Relaxed surfaces of Zr2Co2Ga3Al7 (Pmm2)

Miller indices refer to the conventional cell with roughly a = 4.1 Å, b = 4.1 Å, c = 13.3 Å. A slab's termination, or an adsorbate's site, needn't be the most stable one. Unless it was free, the lattice is the bulk crystal's, which may come from another functional.

A (001) slab with H added as an adsorbate (28 Al, 8 Co, 12 Ga, 1 H and 8 Zr atoms), relaxed in r2SCAN with the first 28 atoms held:
57
Lattice="0 8.1638 0 -8.1529 -4.0819 0 0 0 26.3188" pbc="T T F"
Ga -6.115 -2.041 6.263
Ga -6.115 2.041 6.263
Ga -2.038 2.041 6.263
Ga -2.038 6.123 6.263
Zr -4.076 0 6.383
Zr 0 0 6.383
Zr -4.076 4.082 6.383
Zr 0 4.082 6.383
Al -4.076 -2.041 8.312
Al -6.115 0 8.314
Al -2.038 0 8.314
Al -4.076 2.041 8.312
Al 0 2.041 8.312
Al -6.115 4.082 8.314
Al -2.038 4.082 8.314
Al 0 6.123 8.312
Co -4.076 0 9.608
Co 0 0 9.608
Co -4.076 4.082 9.608
Co 0 4.082 9.608
Al -4.076 -2.041 10.892
Al -6.115 0 10.895
Al -2.038 0 10.895
Al -4.076 2.041 10.892
Al 0 2.041 10.892
Al -6.115 4.082 10.895
Al -2.038 4.082 10.895
Al 0 6.123 10.892
Ga -6.114 2.041 12.942
Ga -2.034 2.041 12.922
Ga -2.044 6.123 12.948
Ga -6.115 -2.041 12.951
Zr -4.078 -0.006 12.954
Zr -0.002 0.001 12.963
Zr -4.078 4.088 12.954
Zr -0.002 4.081 12.963
Al -6.113 0.063 15.026
Al -2.048 0.096 15.028
Al -4.015 2.041 15.029
Al -6.112 4.019 15.026
Al -2.048 3.984 15.028
Al -4.072 6.124 15.028
Al -0.086 6.122 15.012
Al -8.127 -2.041 15.068
Co -4.091 -0.003 16.315
Co -0.012 -0.007 16.281
Co -4.09 4.087 16.314
Co -0.013 4.086 16.283
Ga -1.989 -0.576 17.493
Al -7.71 2.041 17.543
Al -4.765 2.043 17.491
Ga -1.989 4.661 17.492
Al -4.196 -2.041 17.628
Ga -6.174 -0.297 17.587
Ga -6.174 4.377 17.587
Al -0.169 2.039 17.691
H -0.971 2.021 19.085

A (001) slab with H added as an adsorbate (28 Al, 8 Co, 12 Ga, 1 H and 8 Zr atoms), relaxed in r2SCAN with the first 28 atoms held:
57
Lattice="0 8.1638 0 -8.1529 -4.0819 0 0 0 26.3188" pbc="T T F"
Ga -6.115 -2.041 6.263
Ga -6.115 2.041 6.263
Ga -2.038 2.041 6.263
Ga -2.038 6.123 6.263
Zr -4.076 0 6.383
Zr 0 0 6.383
Zr -4.076 4.082 6.383
Zr 0 4.082 6.383
Al -4.076 -2.041 8.312
Al -6.115 0 8.314
Al -2.038 0 8.314
Al -4.076 2.041 8.312
Al 0 2.041 8.312
Al -6.115 4.082 8.314
Al -2.038 4.082 8.314
Al 0 6.123 8.312
Co -4.076 0 9.608
Co 0 0 9.608
Co -4.076 4.082 9.608
Co 0 4.082 9.608
Al -4.076 -2.041 10.892
Al -6.115 0 10.895
Al -2.038 0 10.895
Al -4.076 2.041 10.892
Al 0 2.041 10.892
Al -6.115 4.082 10.895
Al -2.038 4.082 10.895
Al 0 6.123 10.892
Ga -6.114 -2.041 12.943
Zr -4.076 0 12.946
Ga -2.039 2.041 12.943
Zr -4.076 4.082 12.946
Zr 0 0.008 12.966
Ga -6.12 2.041 12.955
Zr 0 4.074 12.966
Ga -2.033 6.123 12.955
Al -6.118 -0.061 15.03
Al -2.035 0.061 15.03
Al -4.125 2.041 15.015
Al -2.035 4.021 15.03
Al -6.118 4.143 15.03
Al -4.028 6.123 15.015
Al 0 6.123 15.038
Al 0 2.041 15.127
Co -4.076 0 16.28
Co -4.076 4.082 16.28
Co 0 4.093 16.312
Co 0 8.153 16.312
Al -4.333 -2.041 17.578
Ga -2.056 -0.268 17.584
Ga -6.097 0.268 17.584
Al -3.82 2.041 17.578
Ga -6.097 3.814 17.584
Ga -2.056 4.349 17.584
Al 0 6.123 17.637
Al 0 2.041 17.784
H 0 2.041 19.378

A (001) slab with H added as an adsorbate (28 Al, 8 Co, 12 Ga, 1 H and 8 Zr atoms), relaxed in r2SCAN with the first 28 atoms held:
57
Lattice="0 8.1638 0 -8.1529 -4.0819 0 0 0 26.3188" pbc="T T F"
Al -4.076 -2.041 6.213
Ga -6.115 0 6.194
Ga -2.038 0 6.194
Al -4.076 2.041 6.213
Al 0 2.041 6.213
Ga -6.115 4.082 6.194
Ga -2.038 4.082 6.194
Al 0 6.123 6.213
Co -4.076 0 7.524
Co 0 0 7.524
Co -4.076 4.082 7.524
Co 0 4.082 7.524
Al -4.076 -2.041 8.801
Al -6.115 0 8.785
Al -2.038 0 8.785
Al -4.076 2.041 8.801
Al 0 2.041 8.801
Al -6.115 4.082 8.785
Al -2.038 4.082 8.785
Al 0 6.123 8.801
Ga -6.115 -2.041 10.872
Zr -4.076 0 10.88
Zr 0 0 10.88
Ga -6.115 2.041 10.872
Ga -2.038 2.041 10.872
Zr -4.076 4.082 10.88
Zr 0 4.082 10.88
Ga -2.038 6.123 10.872
Al -8.146 -2.041 12.93
Al -4.076 -2.04 12.921
Al -6.113 0.001 12.938
Al -2.04 0.001 12.938
Al -6.113 4.081 12.938
Al -2.04 4.081 12.938
Al -0.007 6.123 12.93
Al -4.076 2.041 12.957
Co -4.076 0.001 14.222
Co 0 0 14.206
Co -4.076 4.082 14.222
Co 0 4.082 14.206
Al -4.076 -2.04 15.473
Al -6.114 0.001 15.518
Al -2.039 0.001 15.518
Al -8.129 2.042 15.499
Al -0.024 2.042 15.499
Al -6.114 4.084 15.518
Al -2.039 4.084 15.518
Al -4.076 2.042 15.551
Zr -4.076 -0.112 17.489
Zr 0 0.001 17.457
Ga -6.095 2.042 17.547
Ga -2.058 2.042 17.547
Zr 0 4.083 17.457
Zr -4.076 4.194 17.489
Ga -6.207 -2.04 17.557
Ga -1.946 6.123 17.557
H -4.076 -2.042 18.418

A (001) slab (28 Al, 8 Co, 12 Ga and 8 Zr atoms), relaxed in r2SCAN with the first 28 atoms held:
56
Lattice="0 8.1638 0 -8.1529 -4.0819 0 0 0 26.3188" pbc="T T F"
Ga -6.115 -2.041 6.263
Ga -6.115 2.041 6.263
Ga -2.038 2.041 6.263
Ga -2.038 6.123 6.263
Zr -4.076 0 6.383
Zr 0 0 6.383
Zr -4.076 4.082 6.383
Zr 0 4.082 6.383
Al -4.076 -2.041 8.312
Al -6.115 0 8.314
Al -2.038 0 8.314
Al -4.076 2.041 8.312
Al 0 2.041 8.312
Al -6.115 4.082 8.314
Al -2.038 4.082 8.314
Al 0 6.123 8.312
Co -4.076 0 9.608
Co 0 0 9.608
Co -4.076 4.082 9.608
Co 0 4.082 9.608
Al -4.076 -2.041 10.892
Al -6.115 0 10.895
Al -2.038 0 10.895
Al -4.076 2.041 10.892
Al 0 2.041 10.892
Al -6.115 4.082 10.895
Al -2.038 4.082 10.895
Al 0 6.123 10.892
Ga -6.113 2.041 12.941
Ga -2.031 2.041 12.944
Ga -6.114 -2.041 12.954
Zr -4.078 -0.001 12.955
Zr 0 0 12.953
Zr -4.078 4.082 12.955
Zr 0 4.082 12.953
Ga -2.047 6.123 12.952
Al -8.104 -2.041 15.033
Al -4.126 -2.041 15.039
Al -2.045 0.012 15.043
Al -6.116 0.11 15.037
Al -6.115 3.972 15.037
Al -2.045 4.07 15.043
Al -0.088 6.123 15.035
Al -3.982 2.041 15.051
Co -8.15 -4.074 16.294
Co -8.15 -0.007 16.294
Co -4.093 -0.004 16.309
Co -4.093 4.088 16.309
Al -7.654 2.041 17.542
Al -4.763 2.042 17.508
Ga -6.136 -0.494 17.555
Ga -2.023 -0.081 17.628
Al -0.336 2.042 17.624
Ga -2.021 4.174 17.627
Ga -6.135 4.579 17.554
Al -3.847 6.124 17.638

A (001) slab with N added as an adsorbate (28 Al, 8 Co, 12 Ga, 1 N and 8 Zr atoms), relaxed in r2SCAN with the first 28 atoms held:
57
Lattice="0 8.1638 0 -8.1529 -4.0819 0 0 0 26.3188" pbc="T T F"
Ga -6.115 -2.041 6.263
Ga -6.115 2.041 6.263
Ga -2.038 2.041 6.263
Ga -2.038 6.123 6.263
Zr -4.076 0 6.383
Zr 0 0 6.383
Zr -4.076 4.082 6.383
Zr 0 4.082 6.383
Al -4.076 -2.041 8.312
Al -6.115 0 8.314
Al -2.038 0 8.314
Al -4.076 2.041 8.312
Al 0 2.041 8.312
Al -6.115 4.082 8.314
Al -2.038 4.082 8.314
Al 0 6.123 8.312
Co -4.076 0 9.608
Co 0 0 9.608
Co -4.076 4.082 9.608
Co 0 4.082 9.608
Al -4.076 -2.041 10.892
Al -6.115 0 10.895
Al -2.038 0 10.895
Al -4.076 2.041 10.892
Al 0 2.041 10.892
Al -6.115 4.082 10.895
Al -2.038 4.082 10.895
Al 0 6.123 10.892
Ga -2.039 6.123 12.912
Zr -8.149 -4.078 12.958
Ga -6.111 -2.041 12.95
Zr -8.149 -0.004 12.958
Zr -4.079 0.009 12.959
Ga -6.118 2.041 12.955
Ga -2.035 2.041 12.961
Zr -4.079 4.073 12.959
Al -2.039 -0.078 15.022
Al -4.042 2.041 15.025
Al -0.036 2.041 15.039
Al -2.039 4.16 15.022
Al -4.039 6.123 15.019
Al -0.027 6.123 14.99
Al -6.111 -0.023 15.06
Al -6.111 4.105 15.06
Co -4.062 0.003 16.312
Co -4.062 4.079 16.312
Co -0.012 4.098 16.309
Co -0.012 8.148 16.309
Al -4.5 -2.041 17.545
Ga -2.022 0.559 17.505
Al -7.846 2.041 17.529
Ga -2.022 3.523 17.505
Al -7.845 -2.041 17.615
Al -4.306 2.041 17.613
Ga -6.116 0.006 17.656
Ga -6.116 4.076 17.656
N -6.158 -2.041 18.397

A (001) slab with N added as an adsorbate (28 Al, 8 Co, 12 Ga, 1 N and 8 Zr atoms), relaxed in r2SCAN with the first 28 atoms held:
57
Lattice="0 8.1638 0 -8.1529 -4.0819 0 0 0 26.3188" pbc="T T F"
Al -4.076 -2.041 6.213
Ga -6.115 0 6.194
Ga -2.038 0 6.194
Al -4.076 2.041 6.213
Al 0 2.041 6.213
Ga -6.115 4.082 6.194
Ga -2.038 4.082 6.194
Al 0 6.123 6.213
Co -4.076 0 7.524
Co 0 0 7.524
Co -4.076 4.082 7.524
Co 0 4.082 7.524
Al -4.076 -2.041 8.801
Al -6.115 0 8.785
Al -2.038 0 8.785
Al -4.076 2.041 8.801
Al 0 2.041 8.801
Al -6.115 4.082 8.785
Al -2.038 4.082 8.785
Al 0 6.123 8.801
Ga -6.115 -2.041 10.872
Zr -4.076 0 10.88
Zr 0 0 10.88
Ga -6.115 2.041 10.872
Ga -2.038 2.041 10.872
Zr -4.076 4.082 10.88
Zr 0 4.082 10.88
Ga -2.038 6.123 10.872
Al -4.076 -2.041 12.939
Al -6.11 -0.003 12.937
Al -2.043 -0.003 12.937
Al -8.149 2.041 12.927
Al -4.076 2.041 12.926
Al -0.004 2.041 12.927
Al -6.11 4.085 12.937
Al -2.043 4.085 12.937
Co 0 0 14.191
Co 0 4.082 14.191
Co -4.076 -0.026 14.251
Co -4.076 4.108 14.251
Al -8.126 -2.041 15.496
Al -6.143 -0.008 15.514
Al -2.01 -0.008 15.514
Al -4.076 2.041 15.466
Al -6.143 4.09 15.514
Al -2.01 4.09 15.514
Al -0.027 6.123 15.496
Al -4.076 -2.041 15.551
Zr 0 0 17.488
Zr -4.076 0.074 17.45
Ga -6.165 2.041 17.491
Ga -1.988 2.041 17.491
Zr -4.076 4.008 17.45
Zr 0 4.082 17.488
N -4.076 -2.041 17.56
Ga -6.213 -2.041 17.837
Ga -1.94 6.123 17.837

A (001) slab with H added as an adsorbate (28 Al, 8 Co, 12 Ga, 1 H and 8 Zr atoms), relaxed in r2SCAN with the first 28 atoms held:
57
Lattice="0 8.1638 0 -8.1529 -4.0819 0 0 0 26.3188" pbc="T T F"
Ga -6.115 -2.041 6.263
Ga -6.115 2.041 6.263
Ga -2.038 2.041 6.263
Ga -2.038 6.123 6.263
Zr -4.076 0 6.383
Zr 0 0 6.383
Zr -4.076 4.082 6.383
Zr 0 4.082 6.383
Al -4.076 -2.041 8.312
Al -6.115 0 8.314
Al -2.038 0 8.314
Al -4.076 2.041 8.312
Al 0 2.041 8.312
Al -6.115 4.082 8.314
Al -2.038 4.082 8.314
Al 0 6.123 8.312
Co -4.076 0 9.608
Co 0 0 9.608
Co -4.076 4.082 9.608
Co 0 4.082 9.608
Al -4.076 -2.041 10.892
Al -6.115 0 10.895
Al -2.038 0 10.895
Al -4.076 2.041 10.892
Al 0 2.041 10.892
Al -6.115 4.082 10.895
Al -2.038 4.082 10.895
Al 0 6.123 10.892
Ga -6.112 -2.042 12.945
Ga -6.117 2.04 12.945
Ga -2.038 6.124 12.924
Zr -4.066 0.003 12.965
Zr -0.011 0.003 12.965
Ga -2.039 2.044 12.958
Zr -4.075 4.075 12.953
Zr -0.002 4.075 12.952
Al -6.128 -0.01 15.029
Al -4.046 2.036 15.008
Al -0.034 2.037 15.008
Al -6.101 4.076 15.029
Al -4.017 6.113 14.994
Al -0.055 6.113 14.989
Al -2.039 -0.032 15.135
Al -2.039 4.148 15.053
Co -4.106 -0.018 16.283
Co -8.124 4.065 16.281
Co -4.065 4.066 16.308
Co -0.012 4.068 16.309
Al -4.469 -2.048 17.502
Al -7.792 2.036 17.502
Ga -2.035 3.304 17.498
Al -7.886 -2.089 17.578
Ga -6.132 -0.023 17.624
Al -4.327 1.992 17.581
Ga -6.099 4.036 17.624
Ga -2.037 0.221 17.732
H -2.036 -0.402 19.18
